Relaxed surfaces of BaCo2Ni3O10 (C2/m)

Miller indices refer to the conventional cell with roughly a = 4.8 Å, b = 13.9 Å, c = 6.4 Å, beta = 103.2°. A slab's termination, or an adsorbate's site, needn't be the most stable one. Unless it was free, the lattice is the bulk crystal's, which may come from another functional.

A (11-1) slab (3 Ba, 6 Co, 9 Ni and 30 O atoms), relaxed in r2SCAN+rVV10+U:
48
Lattice="7.039 0 0 -1.1298 7.2472 0 0 0 28.5548" pbc="T T F"
O 5.903 0.375 8.006
O 5.732 3.119 8.38
Co 6.448 1.62 8.877
O 0.954 2.521 9.23
Ni -0.212 3.979 9.479
O 5.733 5.395 9.647
O 1.106 5.202 10.027
Ba 3.424 6.387 10.033
Ni -0.15 6.583 10.289
O 6.786 0.739 10.461
O 2.254 0.609 10.815
Ni 1.033 2.005 11.05
O -0.18 3.405 11.287
O 2.289 3.222 11.654
Co 1.085 4.646 11.861
O -0.146 6.061 12.079
O 2.372 5.902 12.489
Co 2.248 0.081 12.655
O 1.014 1.483 12.836
O 3.475 1.341 13.309
Ni 2.246 2.702 13.463
O 1.027 4.111 13.667
O 3.475 3.968 14.089
Ni 2.26 5.367 14.277
Ba 5.779 5.367 14.277
O 1.044 6.766 14.465
O 3.492 6.623 14.888
Ni 3.403 0.785 15.092
O 2.174 2.146 15.246
O 4.635 2.004 15.719
Co 3.401 3.405 15.899
O 2.147 4.832 16.065
O 4.665 4.673 16.476
Co 3.434 6.088 16.694
O 3.36 0.264 16.901
O 5.829 0.081 17.268
Ni 4.616 1.481 17.504
O 3.395 2.878 17.74
O 5.901 2.748 18.094
Ni 4.669 4.15 18.266
Ba 1.095 4.347 18.522
O 3.413 5.532 18.528
O 5.825 5.339 18.907
Ni 4.731 6.755 19.076
O 4.695 0.966 19.325
Co 6.239 1.867 19.678
O 6.956 0.367 20.175
O -0.254 3.112 20.549

A (130) slab (4 Ba, 8 Co, 12 Ni and 40 O atoms), relaxed in r2SCAN+rVV10+U with the first 24 atoms held:
64
Lattice="6.4041 0 0 1.7263 9.8676 0 0 0 28.874" pbc="T T F"
Co 1.151 2.353 12.12
O 6.8 4.082 12.383
O 3.039 7.913 12.533
Ni 2.302 9.584 12.782
O 6.22 1.408 13.078
Ba 4.353 3.337 13.118
O 2.485 5.266 13.158
Ni 1.726 6.957 13.454
O 7.393 8.628 13.703
O 1.906 2.591 13.853
Co 1.151 4.321 14.117
O 6.817 6.023 14.396
O 3.061 9.856 14.478
Ni 0.575 1.668 14.763
O 6.22 3.349 15.047
O 2.464 7.182 15.129
Co 1.726 8.883 15.408
O 5.649 0.746 15.672
O 1.889 4.576 15.822
Ni 1.151 6.247 16.071
Ba 3.202 0 16.407
O 1.335 1.929 16.447
O 6.796 7.939 16.367
Ni 6.98 3.621 16.743
O 3.608 6.702 7.958
Ni 2.836 8.311 8.315
O 0.579 0.08 8.428
O 3.076 3.999 8.632
Co 2.422 5.627 8.89
O 1.555 7.327 9.089
O 2.525 1.424 9.322
Ni 1.876 3.032 9.561
O 1.009 4.72 9.77
Ba 5.51 6.645 9.769
O 3.674 8.589 9.892
Ni 1.209 0.448 10.131
O 0.46 2.091 10.387
O 3.061 5.916 10.58
Co 2.309 7.649 10.843
O 7.988 9.345 11.097
O 2.497 3.335 11.232
Ni 1.718 5.006 11.48
O 7.371 6.686 11.758
O 1.895 0.66 11.861
O 6.248 5.286 17.063
O 2.504 9.146 17.091
Co 6.432 0.977 17.401
O 5.687 2.694 17.742
O 1.968 6.531 17.701
Ni 7.65 8.191 18.044
O 5.158 0.002 18.379
O 1.428 3.813 18.369
Ba 3.82 4.932 18.685
Co 7.136 5.521 18.79
O 0.893 1.219 19.039
O 6.443 7.238 19.129
Ni 6.525 2.864 19.368
O 2.172 8.485 19.612
O 5.978 4.508 19.822
Ni 6.014 0.256 20.006
O 1.803 5.884 20.255
O 5.412 1.912 20.376
Co 7.474 7.497 20.601
O 6.808 9.085 21.115

A (20-1) slab (5 Ba, 10 Co, 15 Ni and 50 O atoms), relaxed in r2SCAN+rVV10+U with the first 32 atoms held:
80
Lattice="9.351 0 0 0.9111 9.3065 0 0 0 27.2365" pbc="T T F"
Co 1.495 0.439 11.482
Ni 3.527 2.282 11.482
Ni 5.587 4.15 11.482
Ni 7.648 6.018 11.482
Co 9.68 7.862 11.482
O 3.242 0.587 12.15
O 5.286 2.424 12.124
O 7.334 4.282 12.124
O 9.362 6.137 12.15
O 2.1 7.995 12.172
Ba 7.811 1.698 12.676
O 0.986 0.971 13.229
O 3.03 2.808 13.203
O 5.083 4.707 13.181
O 7.172 6.564 13.203
O 9.2 8.42 13.229
Ni 2.745 1.113 13.87
Co 4.777 2.957 13.87
Co 6.854 4.84 13.87
Ni 8.886 6.683 13.87
Ni 1.596 8.552 13.87
O 4.459 1.233 14.538
O 8.601 4.989 14.538
O 1.295 6.826 14.512
O 3.342 8.683 14.512
O 6.549 3.09 14.56
Ba 3.82 6.099 15.065
O 2.269 1.659 15.591
O 4.297 3.515 15.617
O 6.345 5.373 15.617
O 8.389 7.21 15.591
O 1.091 9.108 15.569
O 0.554 1.448 8.389
Ba 7.506 2.034 8.356
O 4.653 5.181 8.417
O 8.767 8.896 8.389
O 2.57 3.326 8.474
O 6.701 7.073 8.474
Ni 2.21 1.71 9.128
Co 4.226 3.549 9.126
Co 6.318 5.447 9.126
Ni 8.344 7.274 9.128
Ni 1.102 9.096 9.087
O 3.961 1.778 9.723
O 8.107 5.538 9.723
O 0.817 7.348 9.691
O 2.869 9.209 9.691
O 6.072 3.616 9.752
Ba 3.329 6.641 10.136
O 9.055 0.326 10.831
O 1.793 2.171 10.85
O 3.843 4.024 10.842
O 5.883 5.874 10.842
O 7.927 7.734 10.85
Ni 3.981 1.783 16.261
Ni 6.039 3.652 16.276
Ni 8.1 5.518 16.261
Co 0.783 7.367 16.261
Co 2.854 9.245 16.261
O 3.698 0.073 16.898
O 5.735 1.934 16.927
O 7.778 3.787 16.927
O 9.829 5.633 16.898
O 2.549 7.501 16.905
Ba 8.291 1.169 17.735
O 1.46 0.432 18.034
O 3.489 2.276 17.975
O 5.552 4.189 17.967
O 7.657 6.056 17.975
O 9.69 7.895 18.034
Ni 3.261 0.528 18.602
Co 5.254 2.427 18.617
Co 7.335 4.314 18.617
Ni 9.419 6.112 18.602
Ni 2.145 7.946 18.612
O 4.882 0.799 19.28
O 6.923 2.677 19.305
O 8.991 4.526 19.28
O 1.721 6.347 19.282
O 3.778 8.212 19.282

A (241) slab (7 Ba, 14 Co, 21 Ni and 70 O atoms), relaxed in r2SCAN+rVV10+U with the first 45 atoms held:
112
Lattice="9.351 0 0 -1.8238 12.6548 0 0 0 29.4816" pbc="T T F"
O 7.376 2.208 12.428
O 6.321 6.746 12.492
Ni 1.247 10.828 12.452
O 0.277 3.285 12.8
Co 4.574 7.347 12.817
O -0.467 11.41 12.8
Ba 1.54 5.62 12.984
Co 7.856 3.893 13.152
O 2.802 7.956 13.169
O 1.722 12.485 13.169
Ni 1.832 0.412 13.517
O 6.109 4.494 13.477
O 5.054 9.032 13.541
O 0.073 0.99 13.83
O 8.365 5.561 13.895
Ni 3.307 9.603 13.863
O 2.329 2.056 14.248
Ni 6.606 6.139 14.209
O 1.56 10.173 14.184
Co 0.582 2.658 14.574
O 4.892 6.72 14.556
O 3.812 11.25 14.556
Ba 6.899 0.931 14.741
O 8.162 3.266 14.925
O 7.082 7.796 14.925
Co 2.041 11.858 14.908
O 0.294 12.46 15.233
O 1.062 4.342 15.297
Ni 5.367 8.377 15.273
Ni -0.685 4.913 15.619
O 3.608 8.955 15.586
O 4.374 0.871 15.652
O 6.92 5.484 15.941
Ni 2.615 1.449 15.965
O 5.864 10.022 16.004
O 0.9 2.031 16.313
O -0.18 6.56 16.313
Co 4.118 10.623 16.33
Ba 1.083 8.896 16.497
O 3.09 3.106 16.681
Co 7.4 7.169 16.664
O 2.346 11.231 16.681
Ni 1.376 3.688 17.029
O 5.653 7.77 16.99
O 4.598 12.308 17.054
O 7.921 1.264 7.93
Ni 6.37 1.948 8.316
O 4.652 2.52 8.436
O 6.796 3.561 8.998
O 0.745 0.168 9.319
Co 5.014 4.098 9.353
Ba 2.345 2.216 9.542
Co 8.427 0.741 9.602
O 3.306 4.676 9.666
O 2.07 9.21 9.688
O 6.59 1.239 9.944
O 5.487 5.761 10.037
Ni 0.525 9.858 10.1
O -1.192 10.361 10.294
O 8.836 2.322 10.397
Ni 3.731 6.269 10.422
Ni 7.081 2.892 10.713
O 0.962 11.493 10.733
O 2.073 6.83 10.767
O 5.349 3.464 11.024
O 4.253 7.964 11.035
Co -0.793 12.056 10.995
Ba 5.88 10.058 11.301
O 7.55 4.532 11.417
Co 2.491 8.545 11.359
O 6.793 12.651 11.353
O 0.75 9.166 11.735
O 1.517 1.079 11.795
Ni 5.832 5.116 11.757
Ni -0.223 1.638 12.107
O 4.089 5.671 12.096
O 3.014 10.239 12.133
O -0.375 4.269 17.343
Ni 4.676 0.225 17.386
O 7.89 8.849 17.382
O 2.931 0.793 17.702
Ni 6.146 9.402 17.722
O 1.872 5.319 17.779
O 5.179 1.875 18.091
Co 0.144 5.963 18.134
O 4.43 9.994 18.07
Co 3.41 2.47 18.408
Ba 6.513 4.245 18.4
O 7.733 6.569 18.446
O 6.635 11.06 18.444
O 1.657 3.025 18.735
O 0.566 7.672 18.723
Ni 4.899 11.639 18.769
Ni -1.089 8.25 19.052
O 3.152 12.227 19.107
O 3.879 4.168 19.163
O 6.507 8.763 19.441
O 7.238 0.642 19.532
Ni 2.044 4.648 19.492
O 0.444 5.252 19.776
O -0.654 9.848 19.798
Co 5.483 1.253 19.893
Ba 0.325 12.226 19.937
Co 6.985 10.428 20.111
O 3.705 1.794 20.189
O 5.213 10.958 20.473
O 5.792 2.985 20.564
Ni 4.074 3.447 20.79
O 7.364 12.008 21.014
Ni 5.633 12.563 21.15
O 2.53 4.161 21.182
O 5.919 0.564 21.558

A (17-1) slab (6 Ba, 12 Co, 18 Ni and 60 O atoms), relaxed in r2SCAN+rVV10+U:
96
Lattice="7.039 0 0 -0.8694 16.4486 0 0 0 27.827" pbc="T T F"
O 5.102 2.555 7.842
O 0.245 14.973 7.948
O 4.195 3.568 8.078
O 0.123 1.122 8.287
Ni 0.228 13.428 8.827
Co -0.793 15.926 9.066
Ni 5.917 1.925 9.335
Ba 2.28 2.053 9.358
O 3.616 8.692 9.363
O 0.173 11.798 9.473
Co 4.873 4.282 9.652
O 3.545 5.399 9.706
O 2.673 11.179 9.779
O 6.024 14.224 9.913
Ni 3.594 7.123 10.09
O 1.544 13.755 10.079
O 5.783 0.231 10.209
O 0.399 16.229 10.427
O 4.665 2.73 10.503
Ni 2.579 9.601 10.503
O 0.113 2.294 10.779
Co 1.419 11.999 10.789
O 5.909 4.778 11.086
O 2.383 7.831 11.214
Ni 0.284 14.541 11.235
O 4.789 7.202 11.434
Ba 3.807 14.533 11.403
Co 0.007 0.595 11.591
O 1.29 10.309 11.645
Ni 5.884 3.09 11.921
O 3.76 9.83 11.895
O 0.149 12.871 11.995
O 2.663 12.33 12.25
Ni 4.757 5.581 12.277
O 6.098 15.325 12.392
Co 3.622 8.107 12.637
O 1.508 14.9 12.596
O 5.802 1.408 12.728
Ba 6.031 10.673 12.916
O 1.231 0.942 12.974
O 4.665 3.9 13.047
Ni 2.512 10.66 13.026
O 0.072 3.425 13.26
Co 1.398 13.172 13.394
O 3.533 6.402 13.455
O 6.06 5.99 13.727
O 2.4 8.971 13.821
Ni 0.276 15.693 13.759
O 4.9 8.461 14.006
Ni -0.015 1.739 14.068
O 1.24 11.442 14.1
Co 5.901 4.26 14.433
O 3.767 11.031 14.372
O 0.188 14.007 14.567
Ni 4.787 6.773 14.801
O 2.634 13.532 14.78
O 6.938 0.042 14.853
Ba 1.269 6.759 14.911
O 1.497 16.025 15.099
O 5.791 2.533 15.231
Co 3.678 9.326 15.19
O 1.202 2.107 15.435
Ni 2.543 11.851 15.55
O 4.636 5.102 15.577
O 0.112 4.561 15.832
O 3.54 7.603 15.931
Ni 1.415 14.343 15.906
Co 1.123 0.389 16.236
O 6.009 7.123 16.182
Ba 3.492 2.9 16.424
O 2.51 10.23 16.393
Ni -0.023 2.892 16.592
O 4.916 9.601 16.613
O 1.39 12.654 16.741
Co 5.881 5.433 17.038
O 0.148 15.138 17.048
Ni 4.72 7.832 17.324
O 2.635 14.702 17.324
O 6.9 1.203 17.4
O 2.385 0.753 17.618
O 5.756 3.678 17.748
Ni 3.705 10.309 17.737
O 1.275 3.208 17.914
O 4.626 6.253 18.048
O 3.754 12.033 18.121
Co 2.427 13.15 18.175
O 0.088 5.635 18.354
O 3.683 8.74 18.464
Ba 5.019 15.379 18.469
Ni 1.382 15.507 18.492
Co 1.054 1.506 18.761
Ni 0.033 4.004 19
O 0.137 16.31 19.54
O 3.105 13.865 19.749
O 0.015 2.459 19.879
O 2.197 14.877 19.984

A (100) slab (5 Ba, 10 Co, 15 Ni and 50 O atoms), relaxed in r2SCAN+rVV10+U:
80
Lattice="6.4041 0 0 0 13.8536 0 0 0 27.2641" pbc="T T F"
O 5.429 0 7.936
O 5.382 2.791 8.002
O 5.428 5.548 7.985
O 5.428 8.306 7.985
O 5.382 11.062 8.002
Ba 3.117 0 8.891
Co 6.098 1.425 8.901
Ni 6.084 4.163 8.917
Ni 6.099 6.927 8.903
Ni 6.084 9.691 8.917
Co 6.098 12.429 8.901
O 0.604 5.548 9.839
O 0.604 8.305 9.839
O 0.623 0 9.864
O 0.559 2.794 9.855
O 0.559 11.06 9.855
O 4.948 1.365 10.314
O 4.936 4.135 10.322
O 4.954 6.927 10.292
O 4.936 9.718 10.322
O 4.948 12.489 10.314
Ba 2.496 6.927 11.132
Ni 5.776 0 11.268
Ni 5.746 2.779 11.278
Co 5.745 5.527 11.274
Co 5.745 8.327 11.274
Ni 5.746 11.075 11.278
O 0.152 1.382 12.245
O 0.152 12.471 12.245
O 0.114 4.131 12.257
O 0.13 6.927 12.287
O 0.114 9.722 12.257
O 4.476 0 12.607
O 4.479 2.793 12.65
O 4.479 11.06 12.65
O 4.455 5.551 12.662
O 4.455 8.302 12.662
Ba 2.051 0 13.632
Co 5.253 1.401 13.632
Ni 5.253 4.152 13.632
Ni 5.253 6.927 13.632
Ni 5.253 9.701 13.632
Co 5.253 12.453 13.632
O 6.028 2.793 14.614
O 6.052 5.551 14.602
O 6.052 8.302 14.602
O 6.028 11.06 14.614
O 6.031 0 14.657
O 3.95 1.382 15.019
O 3.988 4.131 15.007
O 3.972 6.927 14.977
O 3.988 9.722 15.007
O 3.95 12.471 15.019
Ni 4.731 0 15.996
Ni 4.76 2.779 15.986
Co 4.761 5.527 15.99
Co 4.761 8.327 15.99
Ni 4.76 11.075 15.986
Ba 1.607 6.927 16.132
O 5.57 4.135 16.942
O 5.57 9.718 16.942
O 5.558 1.365 16.95
O 5.553 6.927 16.972
O 5.558 12.489 16.95
O 3.479 0 17.4
O 3.544 2.794 17.409
O 3.499 5.548 17.426
O 3.499 8.305 17.426
O 3.544 11.06 17.409
Ni 4.423 4.163 18.348
Ni 4.423 9.691 18.348
Ba 0.985 0 18.373
Co 4.409 1.425 18.363
Ni 4.408 6.927 18.361
Co 4.409 12.429 18.363
O 5.077 0 19.329
O 5.124 2.791 19.262
O 5.078 5.548 19.279
O 5.078 8.306 19.279
O 5.124 11.062 19.262

A (120) slab (6 Ba, 12 Co, 18 Ni and 60 O atoms), relaxed in r2SCAN+rVV10+U with the first 39 atoms held:
96
Lattice="6.4041 0 0 2.3017 16.7249 0 0 0 28.3606" pbc="T T F"
O 1.889 11.215 11.923
O 5.091 2.678 12.181
Ni 5.829 0.991 12.266
O 2.485 15.999 12.308
Ni 6.404 5.738 12.648
O 5.645 7.441 12.597
Ba 4.353 14.1 12.648
O 0.759 4.034 12.699
Ni 6.98 10.484 13.03
O 6.22 12.201 12.988
O 1.313 8.797 13.115
O 4.515 0.26 13.373
Co 7.555 15.261 13.433
O 1.906 13.513 13.515
O 5.073 5.012 13.721
Co 5.829 3.264 13.803
O 6.566 1.54 13.863
O 5.666 9.728 14.121
O 7.163 6.324 14.248
Ni 6.404 8.041 14.206
O 6.22 14.491 14.537
Ba 2.627 4.425 14.588
O 7.739 11.084 14.639
Ni 6.98 12.788 14.588
O 4.494 2.526 14.929
Ni 5.253 0.809 14.971
O 8.293 15.847 15.056
O 5.091 7.31 15.313
Co 5.829 5.586 15.374
O 6.584 3.839 15.456
Co 6.404 10.314 15.743
O 5.649 12.062 15.662
O 7.142 8.59 15.804
O 3.94 0.053 16.061
Ni 6.98 15.091 16.147
O 7.739 13.374 16.188
Ni 5.253 3.113 16.529
O 4.494 4.816 16.478
Ba 3.202 11.475 16.529
O 2.437 13.958 7.858
O 5.068 0.515 8.108
Co 8.153 15.595 8.062
O 0.876 2.022 8.23
O 6.136 5.34 8.341
Ni 6.642 3.683 8.443
O 2.201 11.473 9.14
Ni 7.95 13.137 9.176
O 7.078 14.818 9.249
O 2.798 16.171 9.434
Co 6.152 1.165 9.452
Ba 2.997 1.573 9.498
O 5.418 2.904 9.567
O 1.224 4.165 9.897
Co 6.779 5.934 9.927
O 6.149 7.582 9.89
O 6.697 12.352 10.307
O 1.838 9.064 10.359
Ni 7.544 10.707 10.352
O 4.98 0.38 10.745
O 2.398 13.718 10.706
Ni 8.023 15.418 10.714
Ba 3.759 7.649 10.866
O 0.693 1.739 11.078
Ni 6.357 3.441 11.092
O 5.605 5.151 11.073
Co 6.965 8.228 11.429
O 6.207 9.929 11.446
O 1.311 6.464 11.509
O 6.777 14.675 11.838
Co 7.532 12.936 11.874
O 6.013 1.413 16.581
O 5.056 9.553 16.864
O 6.545 6.164 17.019
Ni 5.806 7.831 16.959
O 5.673 14.367 17.263
O 7.168 10.93 17.389
Co 6.394 12.642 17.368
O 3.925 2.387 17.601
Co 4.678 0.649 17.667
O 7.739 15.679 17.727
Ni 5.142 5.418 18.043
O 4.5 7.039 17.97
O 5.986 3.708 18.148
Ni 5.89 10.127 18.346
O 5.087 11.736 18.351
Ba 1.491 1.866 18.54
O 6.445 8.506 18.562
Ni 6.502 14.899 18.827
O 5.62 16.618 18.784
O 7.147 13.292 18.889
Co 4.581 2.994 19.2
O 3.946 4.647 19.155
O 5.443 1.273 19.325
Ni 4.152 0.463 20.282
O 3.396 2.115 20.327
O 6.997 15.541 20.461

A (110) slab (3 Ba, 6 Co, 9 Ni and 30 O atoms), relaxed in r2SCAN+rVV10+U with the first 18 atoms held:
48
Lattice="6.4041 0 0 0.5754 7.3122 0 0 0 29.2547" pbc="T T F"
O 5.07 0.878 12.338
O 0.738 2.323 12.478
Ni 6.404 6.562 12.839
O 5.091 3.488 13.201
O 0.759 4.933 13.341
Ni 5.829 1.884 13.73
O 5.073 6.147 14.067
O 0.184 0.24 14.226
Co 5.829 4.483 14.609
O 4.515 1.473 14.992
O 6.566 2.837 15.125
Ba 2.627 5.811 15.059
Co 5.829 7.139 15.508
O 4.494 4.071 15.891
O 6.584 5.476 16.05
Ni 5.253 2.426 16.387
O 4.494 6.69 16.776
O 5.991 0.822 16.916
O 6.305 2.401 7.908
Ni 0.466 0.859 8.504
O 6.141 4.96 8.848
O 1.811 6.592 8.865
Ni 0.425 3.431 9.308
O 5.601 0.337 9.654
O 1.325 1.787 9.777
Co 0.541 5.985 10.113
Ba 3.719 7.132 10.499
O 5.627 2.962 10.596
O 1.288 4.359 10.66
Co 6.394 1.332 11.088
O 5.642 5.566 11.465
O 1.32 6.986 11.597
Ni 6.405 3.936 11.957
Ni 5.266 5.052 17.281
O 3.956 1.985 17.671
O 6.03 3.428 17.752
Ni 4.709 0.371 18.154
O 3.981 4.635 18.579
O 6.074 6.037 18.631
Co 4.754 2.987 19.117
O 5.525 1.335 19.535
Ba 1.573 3.758 19.454
O 4.01 7.218 19.462
Co 4.91 5.598 19.951
O 3.492 2.437 20.399
O 5.609 4.015 20.413
Ni 4.255 0.853 20.738
O 5.456 6.645 21.329

A (22-1) slab (5 Ba, 10 Co, 15 Ni and 50 O atoms), relaxed in r2SCAN+rVV10+U with the first 31 atoms held:
80
Lattice="7.3348 0 0 0.5818 12.5501 0 0 0 27.9153" pbc="T T F"
O 5.559 11.242 11.856
O 2.404 6.902 11.98
Co 0.822 5.91 12.157
O 3.374 0.568 12.415
O 6.557 4.892 12.352
Ni 2.415 12.125 12.606
Ba 6.581 8.958 12.829
O 0.835 11.121 12.757
O 4.992 6.794 12.9
Ni 3.413 5.79 13.051
O 1.871 4.797 13.242
O 6.023 0.473 13.306
Co 5.006 12.005 13.501
O 3.423 11.014 13.677
O 7.603 6.673 13.802
Ni 6.039 5.669 13.958
O 4.475 4.664 14.114
O 1.32 0.323 14.238
Co 7.654 11.882 14.415
O 6.055 10.864 14.61
O 2.872 6.54 14.673
Ni 1.331 5.547 14.864
O 7.086 4.543 15.015
Ba 5.497 2.379 15.087
O 3.908 0.216 15.158
Ni 2.91 11.762 15.309
O 1.369 10.769 15.5
O 5.521 6.445 15.563
Co 3.922 5.427 15.758
O 2.339 4.436 15.935
O 6.519 0.095 16.059
O 4.965 0.917 7.84
Ni 3.478 0.083 8.203
O 2.546 11.668 8.281
O 0.202 1.024 8.857
Co 6.048 0.046 9.019
O 1.872 7.156 9.215
O 5.034 11.485 9.202
Ba 3.152 9.357 9.365
Ni 0.337 6.25 9.528
O 6.183 5.318 9.611
O 2.888 0.904 9.717
Co 1.88 12.47 9.839
O 7.666 11.434 10.091
O 4.402 7.214 10.24
Ni 2.928 6.212 10.383
Ba 7.064 2.991 10.487
O 1.406 5.099 10.502
O 5.493 0.774 10.604
Ni 4.5 12.349 10.812
O 2.966 11.351 11.008
O 7.107 7.084 11.076
Co 5.509 6.062 11.205
O 3.946 5.06 11.402
O 0.766 0.684 11.525
Ni 7.14 12.231 11.691
Ni 5.525 11.652 16.224
O 3.967 10.66 16.392
O 0.802 6.286 16.502
Co 6.57 5.284 16.727
O 4.976 4.277 16.849
O 2.371 12.526 16.911
Ni 0.832 11.557 17.104
O 6.584 10.555 17.306
O 3.355 6.203 17.418
Ba 5.032 8.326 17.434
Ni 1.782 5.097 17.532
O 0.31 4.2 17.703
O 5.019 12.44 17.813
Co 3.455 11.455 18.078
O 5.853 6.012 18.302
O 1.825 10.474 18.253
Ni 4.348 5.034 18.358
O 2.847 4.218 18.713
O 7.596 12.404 18.67
Co 6.046 11.301 18.88
O 4.563 10.313 19.011
O 2.848 12.147 19.65
Ni 1.302 11.394 19.713
O 7.113 10.591 20.133

A (15-2) slab (6 Ba, 12 Co, 18 Ni and 60 O atoms), relaxed in r2SCAN+rVV10+U with the first 43 atoms held:
96
Lattice="10.229 0 0 0.6533 10.0873 0 0 0 28.2957" pbc="T T F"
O 5.048 1.89 11.933
O 3.177 3.888 11.947
O 1.217 5.921 11.928
O 7.625 9.921 11.931
O 9.54 7.938 11.968
Ba 7.03 3.69 12.134
O 2.613 1.46 12.339
O 0.653 3.493 12.32
O 9.011 5.491 12.334
O 7.087 7.547 12.336
O 5.172 9.53 12.3
Co 5.745 0.595 13.129
Ni 3.83 2.624 13.141
Ni 10.229 6.666 13.148
Ni 8.314 8.669 13.133
Co 1.915 4.653 13.153
O 5.048 3.788 13.943
O 1.226 7.788 13.945
O 9.531 9.845 13.947
O 7.007 1.756 13.961
O 3.142 5.805 13.982
Ba 0.631 1.558 14.148
O 4.483 1.36 14.335
O 2.613 3.358 14.349
O 9.003 7.398 14.314
O 0.689 5.415 14.35
O 7.096 9.415 14.353
Ni 1.915 6.537 15.147
Co 10.229 8.55 15.143
Ni 7.661 0.492 15.155
Co 5.745 2.521 15.167
Ni 3.83 4.534 15.163
O 8.878 1.656 15.957
O 6.972 3.673 15.996
O 5.057 5.656 15.959
O 3.133 7.713 15.961
O 1.262 9.711 15.975
Ba 5.114 9.513 16.162
O 2.604 5.266 16.328
O 8.967 9.315 16.349
O 6.443 1.226 16.363
O 4.519 3.283 16.365
O 0.698 7.283 16.367
O 7.587 6.089 7.926
O 5.706 8.085 7.942
O 3.668 10.048 7.936
O 1.118 1.967 7.963
O 9.512 4.035 7.957
Ba 9.256 7.774 7.95
Co 4.574 8.97 9.037
Ni 1.957 0.861 9.084
Ni 10.296 2.873 9.088
Co 8.372 4.86 9.077
Ni 6.399 6.886 9.078
O 3.154 1.967 9.924
O 1.23 4.012 9.929
O 9.543 6.01 9.903
O 7.649 8.059 9.929
O 5.712 10.066 9.935
O 0.692 1.561 10.279
O 9.027 3.583 10.32
O 7.057 5.581 10.298
O 5.188 7.632 10.287
O 3.275 9.649 10.306
Ni 3.831 0.726 11.109
Co 1.924 2.739 11.104
Ni 10.241 4.747 11.114
Co 8.306 6.766 11.13
Ni 6.416 8.798 11.116
Ba 3.274 7.583 12.029
Co 9.574 0.394 17.192
Ni 7.659 2.419 17.18
Ni 5.748 4.424 17.17
Co 3.83 6.416 17.184
Ni 1.929 8.453 17.182
O 0.563 1.543 18.027
O 8.848 3.552 18.032
O 6.961 5.575 18.02
Ba 9.02 7.116 18.008
O 5.074 7.604 18.021
O 3.134 9.597 17.994
O 6.425 3.146 18.339
O 8.335 1.152 18.37
O 4.523 5.154 18.355
O 2.583 7.197 18.363
O 0.678 9.169 18.367
Ni 1.194 0.231 19.22
Ni 9.52 2.241 19.223
Ni 5.668 6.278 19.244
Co 7.558 4.203 19.272
Co 3.743 8.272 19.26
O 0.081 1.073 20.319
O 4.563 7.122 20.347
O 2.643 9.161 20.334
O 8.409 3.099 20.354
O 6.515 5.166 20.364

A (24-1) slab (6 Ba, 12 Co, 18 Ni and 60 O atoms), relaxed in r2SCAN+rVV10+U with the first 37 atoms held:
96
Lattice="10.1085 0 0 3.1453 10.4574 0 0 0 28.8906" pbc="T T F"
O 7.867 4.762 12.217
O 5.408 5.32 12.302
Ni 8.533 6.498 12.483
O 11.66 7.695 12.613
O 9.184 8.209 12.699
Ni 12.314 9.423 12.87
O 2.19 0.181 13.04
O 9.822 0.694 13.126
Ni 2.841 1.892 13.257
O 5.966 3.069 13.438
O 3.506 3.627 13.523
Co 6.647 4.834 13.666
O 9.732 6.019 13.798
Ba 3.476 6.292 13.853
O 7.328 6.565 13.908
Co 10.413 7.75 14.04
O 3.446 8.957 14.183
O 11.095 9.515 14.268
Ni 0.966 0.235 14.449
O 4.092 1.432 14.58
O 1.616 1.946 14.666
Ni 4.747 3.161 14.836
O 7.877 4.375 15.006
O 5.401 4.889 15.092
Ni 8.528 6.086 15.223
O 11.652 7.264 15.404
O 9.193 7.822 15.489
Co 12.334 9.029 15.632
Ba 6.017 0.029 15.819
O 5.31 10.213 15.764
O 9.87 0.303 15.874
Co 2.846 1.487 16.006
O 5.987 2.694 16.149
O 3.527 3.252 16.234
Ni 6.652 4.429 16.415
O 9.779 5.627 16.546
O 7.303 6.14 16.632
O 5.838 4.018 7.931
Co 6.555 5.624 8.289
O 7.279 7.293 8.379
O 4.072 2.195 9.136
Ba 7.234 9.868 9.135
Ni 4.779 3.864 9.362
O 7.808 5.148 9.492
O 5.345 5.642 9.611
Co 8.449 6.913 9.77
O 11.592 8.181 9.849
O 9.129 8.595 10.021
Co 12.342 9.702 10.23
O 2.255 0.563 10.316
O 9.797 0.939 10.3
Ni 2.921 2.214 10.542
O 5.98 3.473 10.679
O 3.497 3.969 10.713
Ni 6.612 5.233 10.917
O 9.739 6.447 11.06
O 7.277 6.941 11.154
Ni 10.389 8.149 11.25
O 3.442 9.313 11.488
O 11.083 9.89 11.52
Co 0.981 0.604 11.654
Ba 8.183 2.233 11.814
O 4.082 1.808 11.858
O 1.65 2.345 11.909
Co 4.735 3.549 12.083
Ni 10.438 7.352 16.789
O 3.446 8.567 16.993
O 11.067 9.083 17.03
Ni 4.108 10.256 17.236
O 4.108 1.017 17.348
O 1.627 1.534 17.474
Co 4.766 2.778 17.585
O 7.861 3.981 17.746
Ba 1.477 4.142 17.676
O 5.436 4.495 17.829
Co 8.523 5.711 17.961
O 11.662 6.911 18.138
O 9.205 7.474 18.183
Ni 12.25 8.719 18.35
O 5.421 9.84 18.505
O 12.975 10.292 18.581
Ni 2.913 1.03 18.721
O 6.03 2.315 18.922
O 3.437 2.823 18.994
Ni 6.645 4.037 19.197
O 9.827 5.284 19.323
O 7.264 5.802 19.406
Co 10.39 7.099 19.527
Ba 7.368 8.604 19.742
O 11.102 8.709 19.741
O 4.052 0.706 20.11
Ni 4.736 2.4 20.212
O 7.895 3.735 20.528
O 5.386 3.967 20.547
Ni 8.56 5.335 20.596
O 9.16 7.018 20.916
